Relaxed structures: Mg2ScPO2

In Mg2ScPO2, every Sc atom was replaced by Y, In or La. Each began in the structure of Mg2ScPO2, and the atoms and the lattice relaxed within its symmetry.

Mg2YPO2 (I4/mmm), held on the lattice of Mg2ScPO2, relaxed in PBEsol (VASP):
{"group": "I4/mmm", "cell": {"a": 3.841, "c": 10.912}, "sites": [["Mg", "4d", 0, 0.5, 0.25], ["O", "4e", 0, 0, 0.2964], ["P", "2a", 0, 0, 0], ["Y", "2b", 0, 0, 0.5]]}
